Relaxed structures: R-3m CdCl2(0001) on P-3m1 AgScSe2(10-10)

2 cells of CdCl2(0001) on 1 of AgScSe2(10-10), with [1-210] along [1-210]; the film is strained by +1.2% and −0.9% in the plane and +0.1% along its normal. The learned potential PET-MAD placed the film on the substrate, for up to three pairs of terminations. DFT then relaxed up to 6 Å on each side of the interface, with the rest of the substrate held and the rest of the film rigid, and the same atoms of each slab alone.

The interface (7 Ag, 8 Cd, 16 Cl, 7 Sc and 14 Se atoms), relaxed in r2SCAN+rVV10:
52
Lattice="3.8851 0 0 0 6.591 0 0 0 60.48" pbc="T T F"
Se 1.943 1.601 7.483
Sc 3.884 2.927 8.666
Ag 3.881 6.527 8.724
Se 1.941 4.685 9.578
Se 0 1.694 10.962
Ag 1.94 6.482 11.902
Sc 1.942 3.292 11.963
Se 0 4.833 13.075
Se 1.942 1.758 14.197
Ag 0 0 15.318
Sc 0 3.295 15.318
Se 1.942 4.833 16.44
Se 0 1.758 17.561
Ag 1.942 0 18.683
Sc 1.942 3.295 18.683
Se 0 4.833 19.804
Se 1.942 1.758 20.926
Ag 0 0 22.047
Sc 0 3.295 22.047
Se 1.942 4.833 23.169
Se 0 1.758 24.29
Sc 1.942 3.319 25.372
Ag 1.941 0.146 25.564
Se 3.884 4.917 26.38
Se 1.941 1.92 27.796
Ag 3.883 0.138 28.714
Sc 3.884 3.685 28.665
Se 1.941 5.036 29.795
Cl 1.938 0.656 32.667
Cl 3.88 3.86 32.725
Cd 3.88 6.11 34.061
Cd 1.937 2.807 34.18
Cl 1.937 5.047 35.53
Cl 3.879 1.682 35.573
Cl 1.934 2.768 38.494
Cl 3.877 6.063 38.494
Cd 3.876 1.676 39.932
Cd 1.933 4.971 39.932
Cl 1.934 0.583 41.37
Cl 3.876 3.879 41.37
Cl 3.877 1.669 44.293
Cl 1.934 4.965 44.293
Cd 1.933 0.577 45.731
Cd 3.876 3.873 45.731
Cl 1.934 2.78 47.169
Cl 3.876 6.076 47.169
Cl 1.93 0.542 50.127
Cl 3.873 3.837 50.127
Cd 1.929 2.744 51.561
Cd 3.872 6.04 51.561
Cl 3.871 1.649 53.001
Cl 1.928 4.944 53.001

The strained slab of R-3m CdCl2(0001) alone (8 Cd and 16 Cl atoms), relaxed in r2SCAN+rVV10:
24
Lattice="3.8851 0 0 0 6.591 0 0 0 33.6" pbc="T T F"
Cl 1.933 0.599 6.634
Cl 3.878 3.893 6.63
Cd 1.937 2.802 8.073
Cd 3.877 6.094 8.072
Cl 3.876 1.705 9.504
Cl 1.933 5.002 9.507
Cl 1.933 2.766 12.463
Cl 3.875 6.062 12.463
Cd 3.874 1.674 13.901
Cd 1.932 4.97 13.901
Cl 1.932 0.582 15.339
Cl 3.875 3.877 15.339
Cl 3.875 1.668 18.262
Cl 1.933 4.963 18.262
Cd 1.932 0.576 19.7
Cd 3.874 3.871 19.7
Cl 1.932 2.779 21.138
Cl 3.875 6.074 21.138
Cl 1.929 0.54 24.096
Cl 3.871 3.836 24.096
Cd 1.928 2.743 25.53
Cd 3.87 6.038 25.53
Cl 3.869 1.647 26.97
Cl 1.927 4.943 26.97
